Relaxed structures: Pm-3m CoAl(100) on I-42d AgAlTe2(103)

9 cells of CoAl(100) on 1 of AgAlTe2(103), with [012] along [010]; the film is strained by +2.9% and −2.9% in the plane and +0.3% along its normal. The learned potential PET-MAD placed the film on the substrate, for up to three pairs of terminations. DFT then relaxed up to 6 Å on each side of the interface, with the rest of the substrate held and the rest of the film rigid, and the same atoms of each slab alone.

The interface (12 Ag, 57 Al, 45 Co and 24 Te atoms), relaxed in r2SCAN+rVV10:
138
Lattice="6.3378 0 0 -3.1689 11.2497 0 0 0 46.08" pbc="T T F"
Te 1.027 9.081 6.509
Te 1.5 4.655 7.051
Ag 2.883 10.661 7.487
Ag 2.533 7.132 7.796
Al 2.686 3.055 8.521
Te 1.832 0.604 8.572
Al 0.073 9.588 8.822
Te -1.551 7.552 9.374
Ag 0.35 5.369 9.474
Te 4.675 3.336 10.153
Ag -0.087 1.049 10.585
Te 1.576 10.008 10.954
Al 3.219 8.01 11.417
Te 1.713 5.897 11.853
Al 3.169 3.754 12.276
Te 1.584 1.72 12.769
Ag 0 10.718 13.123
Te -1.713 8.575 13.547
Ag 0 6.432 13.971
Te 4.753 4.181 14.325
Al 0 2.146 14.818
Te 4.882 0.003 15.241
Al 3.169 9.11 15.665
Te 1.584 7.076 16.157
Ag 3.169 4.824 16.512
Te 1.456 2.681 16.936
Ag 3.169 0.538 17.359
Te -1.584 9.536 17.714
Al 0 7.502 18.206
Te -1.456 5.359 18.63
Al 0 3.216 19.053
Te 4.753 1.182 19.546
Ag 3.169 10.18 19.901
Te 1.456 8.037 20.324
Ag 3.169 5.894 20.748
Te 1.509 3.708 21.195
Al 3.101 1.667 21.514
Te -1.538 10.809 22.041
Al -0.139 8.681 22.311
Te 4.351 7.011 23.039
Te 5.089 1.848 23.194
Te 0.978 8.184 24.849
Ag 2.31 10.808 25.097
Ag -0.719 5.66 25.164
Te 1.833 0.838 25.379
Te 2.726 4.597 25.357
Al 4.005 8.234 25.538
Al 4.477 2.14 25.644
Co -0.387 7.737 26.923
Co 3.715 0.268 27.008
Co -0.035 1.412 27.008
Co 2.398 2.697 26.992
Co 4.765 4.014 27.025
Co 1.021 5.153 27.046
Co 3.475 6.361 27.009
Co 2.072 8.906 26.952
Co -1.875 10.23 26.952
Al 0.423 3.314 28.337
Al -0.933 5.853 28.341
Al 1.537 7.055 28.332
Al 3.992 8.308 28.327
Al 0.086 9.578 28.306
Al 2.541 10.814 28.316
Al 1.853 0.817 28.422
Al 4.324 2.087 28.379
Al 2.905 4.56 28.446
Co 3.795 0.187 29.813
Co -0.085 1.44 29.821
Co 2.377 2.69 29.831
Co 4.853 3.954 29.827
Co 0.972 5.199 29.826
Co 3.455 6.454 29.822
Co -0.421 7.706 29.791
Co 2.041 8.944 29.778
Co -1.846 10.184 29.804
Al 1.856 0.812 31.214
Al 4.322 2.069 31.208
Al 0.446 3.32 31.207
Al 2.914 4.575 31.217
Al -0.955 5.829 31.205
Al 1.509 7.076 31.197
Al 3.973 8.322 31.201
Al 0.1 9.568 31.196
Al 2.56 10.814 31.199
Co 3.795 0.196 32.633
Co -0.078 1.446 32.633
Co 2.387 2.696 32.633
Co 4.851 3.946 32.633
Co 0.978 5.196 32.633
Co 3.443 6.446 32.633
Co -0.43 7.696 32.633
Co 2.034 8.945 32.633
Co -1.839 10.195 32.633
Al 1.858 0.821 34.045
Al 4.323 2.071 34.045
Al 0.45 3.321 34.045
Al 2.915 4.571 34.045
Al -0.958 5.821 34.045
Al 1.506 7.071 34.045
Al 3.971 8.321 34.045
Al 0.098 9.57 34.045
Al 2.563 10.82 34.045
Co 3.796 0.195 35.447
Co -0.077 1.445 35.447
Co 2.388 2.695 35.447
Co 4.852 3.945 35.447
Co 0.979 5.195 35.447
Co 3.444 6.445 35.447
Co -0.429 7.695 35.447
Co 2.035 8.945 35.447
Co -1.838 10.195 35.447
Al 1.859 0.82 36.841
Al 4.323 2.07 36.841
Al 0.45 3.32 36.841
Al 2.915 4.57 36.841
Al -0.958 5.82 36.841
Al 1.506 7.07 36.841
Al 3.971 8.32 36.841
Al 0.098 9.57 36.841
Al 2.563 10.82 36.841
Co 3.795 0.195 38.294
Co -0.078 1.445 38.294
Co 2.386 2.695 38.294
Co 4.851 3.944 38.294
Co 0.978 5.194 38.294
Co 3.443 6.444 38.294
Co -0.43 7.694 38.294
Co 2.034 8.944 38.294
Co -1.839 10.194 38.294
Al 1.858 0.818 39.622
Al 4.322 2.068 39.622
Al 0.449 3.318 39.622
Al 2.914 4.568 39.622
Al -0.959 5.818 39.622
Al 1.505 7.068 39.622
Al 3.97 8.318 39.622
Al 0.097 9.568 39.622
Al 2.562 10.818 39.622

The slab of I-42d AgAlTe2(103) alone (12 Ag, 12 Al and 24 Te atoms), relaxed in r2SCAN+rVV10:
48
Lattice="6.3378 0 0 -3.1689 11.2497 0 0 0 33.6" pbc="T T F"
Te 1.027 9.081 6.708
Te 1.5 4.655 7.249
Ag 2.883 10.661 7.686
Ag 2.533 7.132 7.994
Al 2.686 3.055 8.719
Te 1.832 0.604 8.771
Al 0.073 9.588 9.021
Te -1.551 7.552 9.573
Ag 0.35 5.369 9.673
Te 4.675 3.336 10.351
Ag -0.087 1.049 10.784
Te 1.576 10.008 11.152
Al 3.219 8.01 11.616
Te 1.713 5.897 12.051
Al 3.169 3.754 12.475
Te 1.584 1.72 12.967
Ag 0 10.718 13.322
Te -1.713 8.575 13.746
Ag 0 6.432 14.169
Te 4.753 4.181 14.524
Al 0 2.146 15.016
Te 4.882 0.003 15.44
Al 3.169 9.11 15.864
Te 1.584 7.076 16.356
Ag 3.169 4.824 16.711
Te 1.456 2.681 17.134
Ag 3.169 0.538 17.558
Te -1.584 9.536 17.913
Al 0 7.502 18.405
Te -1.456 5.359 18.829
Al 0 3.216 19.252
Te 4.753 1.182 19.744
Ag 3.169 10.18 20.099
Te 1.456 8.037 20.523
Ag 3.169 5.894 20.947
Te 1.577 3.63 21.331
Al 3.196 1.604 21.798
Te -1.488 10.738 22.218
Al 0.034 8.661 22.66
Te -1.437 6.465 23.073
Ag 0.11 4.173 23.675
Te 4.622 2.056 23.94
Al 2.772 6.752 24.465
Ag -2.882 11.227 24.58
Te 1.578 8.998 24.747
Al 2.564 2.416 25.506
Te 1.714 4.871 25.86
Te 1.45 0.749 26.907

The strained slab of Pm-3m CoAl(100) alone (45 Al and 45 Co atoms), relaxed in r2SCAN+rVV10:
90
Lattice="6.3378 0 0 -3.1689 11.2497 0 0 0 25.6" pbc="T T F"
Co 3.79 0.196 6.546
Co -0.074 1.441 6.542
Co 2.392 2.693 6.543
Co 4.845 3.957 6.544
Co 0.973 5.205 6.542
Co 3.45 6.451 6.546
Co -0.44 7.699 6.547
Co 2.035 8.95 6.543
Co -1.831 10.198 6.547
Al 1.858 0.825 7.813
Al 4.328 2.073 7.806
Al 0.45 3.323 7.8
Al 2.909 4.575 7.806
Al -0.957 5.823 7.814
Al 1.506 7.075 7.806
Al 3.968 8.326 7.813
Al 0.1 9.571 7.812
Al 2.563 10.822 7.809
Co 3.796 0.199 9.274
Co -0.078 1.449 9.273
Co 2.387 2.7 9.273
Co 4.851 3.948 9.273
Co 0.978 5.199 9.273
Co 3.442 6.449 9.274
Co -0.43 7.699 9.275
Co 2.034 8.948 9.276
Co -1.838 10.199 9.275
Al 1.859 0.825 10.658
Al 4.323 2.074 10.657
Al 0.45 3.324 10.656
Al 2.915 4.574 10.657
Al -0.959 5.823 10.658
Al 1.506 7.073 10.658
Al 3.971 8.323 10.659
Al 0.098 9.574 10.659
Al 2.563 10.824 10.658
Co 3.795 0.199 12.082
Co -0.078 1.449 12.082
Co 2.387 2.699 12.082
Co 4.851 3.949 12.082
Co 0.978 5.199 12.082
Co 3.443 6.449 12.082
Co -0.43 7.699 12.082
Co 2.035 8.949 12.082
Co -1.838 10.199 12.082
Al 1.859 0.824 13.495
Al 4.323 2.074 13.495
Al 0.45 3.324 13.495
Al 2.915 4.574 13.495
Al -0.958 5.824 13.495
Al 1.506 7.074 13.495
Al 3.971 8.324 13.495
Al 0.098 9.574 13.495
Al 2.563 10.824 13.495
Co 3.796 0.198 14.896
Co -0.077 1.448 14.896
Co 2.388 2.698 14.896
Co 4.852 3.948 14.896
Co 0.979 5.198 14.896
Co 3.444 6.448 14.896
Co -0.429 7.698 14.896
Co 2.036 8.948 14.896
Co -1.837 10.198 14.896
Al 1.859 0.823 16.29
Al 4.324 2.073 16.29
Al 0.45 3.323 16.29
Al 2.915 4.573 16.29
Al -0.958 5.823 16.29
Al 1.507 7.073 16.29
Al 3.971 8.323 16.29
Al 0.098 9.573 16.29
Al 2.563 10.823 16.29
Co 3.795 0.198 17.743
Co -0.078 1.448 17.743
Co 2.387 2.698 17.743
Co 4.851 3.948 17.743
Co 0.978 5.198 17.743
Co 3.443 6.448 17.743
Co -0.43 7.697 17.743
Co 2.034 8.947 17.743
Co -1.839 10.197 17.743
Al 1.858 0.821 19.072
Al 4.322 2.071 19.072
Al 0.449 3.321 19.072
Al 2.914 4.571 19.072
Al -0.959 5.821 19.072
Al 1.506 7.071 19.072
Al 3.97 8.321 19.072
Al 0.097 9.571 19.072
Al 2.562 10.821 19.072

The interface (12 Ag, 57 Al, 45 Co and 24 Te atoms), relaxed in r2SCAN+rVV10:
138
Lattice="6.3378 0 0 -3.1689 11.2497 0 0 0 48" pbc="T T F"
Te -1.694 10.504 7.34
Te -1.459 6.382 8.369
Al -0.583 8.826 8.731
Te 4.734 2.262 9.5
Ag 0.257 0.035 9.655
Al -0.395 4.503 9.754
Te 1.458 9.203 10.306
Ag 3.272 7.072 10.576
Te 1.724 4.788 11.157
Al 3.191 2.597 11.578
Te 1.681 0.517 12.008
Al 0.025 9.657 12.442
Te -1.588 7.63 12.908
Ag 0 5.362 13.284
Te 4.625 3.219 13.708
Ag 0 1.076 14.131
Te 1.584 10.074 14.486
Al 3.169 8.04 14.979
Te 1.713 5.897 15.402
Al 3.169 3.754 15.826
Te 1.584 1.72 16.318
Ag 0 10.718 16.673
Te -1.713 8.575 17.096
Ag 0 6.432 17.52
Te 4.753 4.181 17.875
Al 0 2.146 18.367
Te 4.882 0.003 18.791
Al 3.169 9.11 19.214
Te 1.584 7.076 19.707
Ag 3.169 4.824 20.061
Te 1.456 2.681 20.485
Ag 3.169 0.538 20.909
Te -1.584 9.536 21.263
Al 0 7.502 21.756
Te -1.456 5.359 22.179
Al -0.115 3.139 22.534
Te 4.734 1.074 23.146
Ag 3.411 10.168 23.656
Ag 2.855 6.039 23.809
Te 1.309 8.275 23.883
Te 1.465 3.752 24.495
Al 2.995 1.736 25.118
Te -1.01 10.651 25.914
Ag 0.101 5.55 26.266
Ag 2.48 10.628 26.334
Te 3.705 6.785 26.467
Te 4.743 3.036 26.552
Al 1.028 8.095 26.651
Co 3.05 8.636 28.039
Co 0.539 9.968 27.985
Co 2.798 2.466 28.071
Co 4.185 4.958 28.095
Co 1.786 6.248 28.101
Co -0.801 7.402 28.054
Co -1.85 11.237 28.133
Co 5.275 1.256 28.158
Co 0.279 3.648 28.164
Al 3.286 0.598 29.416
Al 2.241 4.324 29.419
Al -0.214 5.573 29.427
Al 1.145 8.094 29.429
Al -1.326 9.32 29.396
Al 2.535 10.553 29.397
Al 0.843 1.835 29.478
Al 4.686 3.073 29.528
Al 3.634 6.835 29.51
Co 5.215 1.186 30.91
Co 2.753 2.457 30.913
Co 0.298 3.712 30.912
Co 4.168 4.958 30.911
Co 1.694 6.208 30.896
Co -0.77 7.458 30.89
Co 3.091 8.714 30.886
Co 0.62 9.954 30.872
Co -1.836 11.194 30.889
Al 3.273 0.576 32.287
Al 0.813 1.825 32.294
Al 4.691 3.076 32.303
Al 2.225 4.334 32.293
Al -0.24 5.584 32.294
Al 3.628 6.835 32.299
Al 1.162 8.084 32.287
Al -1.304 9.33 32.285
Al 2.569 10.576 32.289
Co 5.213 1.205 33.714
Co 2.749 2.455 33.714
Co 0.284 3.705 33.714
Co 4.157 4.955 33.714
Co 1.692 6.205 33.714
Co -0.772 7.455 33.714
Co 3.101 8.705 33.714
Co 0.636 9.955 33.714
Co -1.829 11.205 33.714
Al 3.277 0.58 35.126
Al 0.812 1.83 35.126
Al 4.685 3.08 35.126
Al 2.221 4.33 35.126
Al -0.244 5.58 35.126
Al 3.629 6.83 35.126
Al 1.164 8.08 35.126
Al -1.3 9.33 35.126
Al 2.573 10.58 35.126
Co 5.214 1.206 36.528
Co 2.75 2.456 36.528
Co 0.285 3.706 36.528
Co 4.158 4.956 36.528
Co 1.693 6.206 36.528
Co -0.771 7.456 36.528
Co 3.102 8.706 36.528
Co 0.637 9.956 36.528
Co -1.828 11.206 36.528
Al 3.277 0.581 37.922
Al 0.812 1.831 37.922
Al 4.685 3.08 37.922
Al 2.221 4.33 37.922
Al -0.244 5.58 37.922
Al 3.629 6.83 37.922
Al 1.165 8.08 37.922
Al -1.3 9.33 37.922
Al 2.573 10.58 37.922
Co 5.213 1.206 39.375
Co 2.748 2.456 39.375
Co 0.284 3.706 39.375
Co 4.157 4.956 39.375
Co 1.692 6.206 39.375
Co -0.773 7.456 39.375
Co 3.1 8.706 39.375
Co 0.636 9.956 39.375
Co -1.829 11.206 39.375
Al 3.276 0.583 40.703
Al 0.811 1.833 40.703
Al 4.684 3.083 40.703
Al 2.22 4.333 40.703
Al -0.245 5.583 40.703
Al 3.628 6.833 40.703
Al 1.163 8.083 40.703
Al -1.301 9.332 40.703
Al 2.572 10.582 40.703

The slab of I-42d AgAlTe2(103) alone (12 Ag, 12 Al and 24 Te atoms), relaxed in r2SCAN+rVV10:
48
Lattice="6.3378 0 0 -3.1689 11.2497 0 0 0 33.6" pbc="T T F"
Te -1.694 10.504 6.671
Te -1.459 6.382 7.7
Al -0.583 8.826 8.062
Te 4.734 2.262 8.831
Ag 0.257 0.035 8.986
Al -0.395 4.503 9.085
Te 1.458 9.203 9.637
Ag 3.272 7.072 9.907
Te 1.724 4.788 10.488
Al 3.191 2.597 10.909
Te 1.681 0.517 11.339
Al 0.025 9.657 11.774
Te -1.588 7.63 12.239
Ag 0 5.362 12.615
Te 4.625 3.219 13.039
Ag 0 1.076 13.462
Te 1.584 10.074 13.817
Al 3.169 8.04 14.309
Te 1.713 5.897 14.733
Al 3.169 3.754 15.157
Te 1.584 1.72 15.649
Ag 0 10.718 16.004
Te -1.713 8.575 16.427
Ag 0 6.432 16.851
Te 4.753 4.181 17.206
Al 0 2.146 17.698
Te 4.882 0.003 18.122
Al 3.169 9.11 18.545
Te 1.584 7.076 19.038
Ag 3.169 4.824 19.392
Te 1.456 2.681 19.816
Ag 3.169 0.538 20.24
Te -1.584 9.536 20.595
Al 0 7.502 21.087
Te -1.456 5.359 21.51
Al 0.008 3.148 21.946
Te 4.732 1.179 22.448
Ag 3.333 10.337 22.96
Te 1.672 7.975 23.056
Al 3.17 5.862 23.641
Te 1.639 3.649 23.953
Al 3.292 1.517 24.692
Ag -0.432 7.869 24.718
Te -1.196 10.57 24.987
Ag -0.595 3.982 25.558
Ag -0.127 0.666 25.835
Te 4.189 6.252 25.913
Te 4.314 2.096 26.947
